Relaxed structures from a DFT study of one Zn atom on free-standing monolayer 1T-ZrS2 with two S vacancies, one in each face and as close as they can be

They can include metastable forms and reference structures, such as a clean host or a free molecule. Learned potentials proposed many of the starting structures, and made any amorphous part.

A slab (S30ZnZr16), relaxed in r2SCAN+rVV10:
47
Lattice="14.7135 0 0 -7.3568 12.7423 0 0 0 17" pbc="T T F"
S 11.848 2.682 6.916
S 10.046 5.802 6.94
S 8.245 8.924 6.917
S 0.904 2.609 7.024
S 4.652 2.688 6.99
S -0.921 5.847 6.954
S 2.801 5.829 6.983
S -2.756 9.025 6.954
S 0.933 9.036 6.982
S -4.648 12.224 7.025
S -0.91 12.257 6.982
S 8.246 2.649 7.068
S 6.415 5.821 7.069
S 4.599 9.111 7.121
S 2.83 12.173 7.12
Zr 2.906 1.681 8.322
Zr -1.065 2.008 8.381
Zr 0.926 4.841 8.426
Zr 11.891 4.881 8.407
Zr 2.701 7.89 8.432
Zr 10.172 7.86 8.408
Zr -0.943 7.953 8.391
Zr -6.153 10.819 8.382
Zr -2.703 11.128 8.426
Zr 0.824 11.14 8.432
Zr 10.052 1.633 8.478
Zr 8.287 4.787 8.548
Zr 6.438 7.892 8.479
Zr 6.47 1.585 8.572
Zr 4.606 4.815 8.573
Zr 4.303 10.982 8.739
S 12.129 0.54 9.845
S 6.53 10.238 9.845
S 4.525 0.536 9.883
S 2.724 3.653 9.884
S 10.139 3.726 9.934
S -0.909 3.81 9.948
S -2.725 6.924 9.924
S 0.887 6.903 9.889
S 8.295 6.921 9.935
S -4.513 10.053 9.949
S -0.937 10.063 9.889
S 8.293 0.52 9.971
S 6.439 3.72 9.995
S 4.595 6.925 9.971
Zn 7.123 12.609 9.956
S 2.618 10.009 10.084
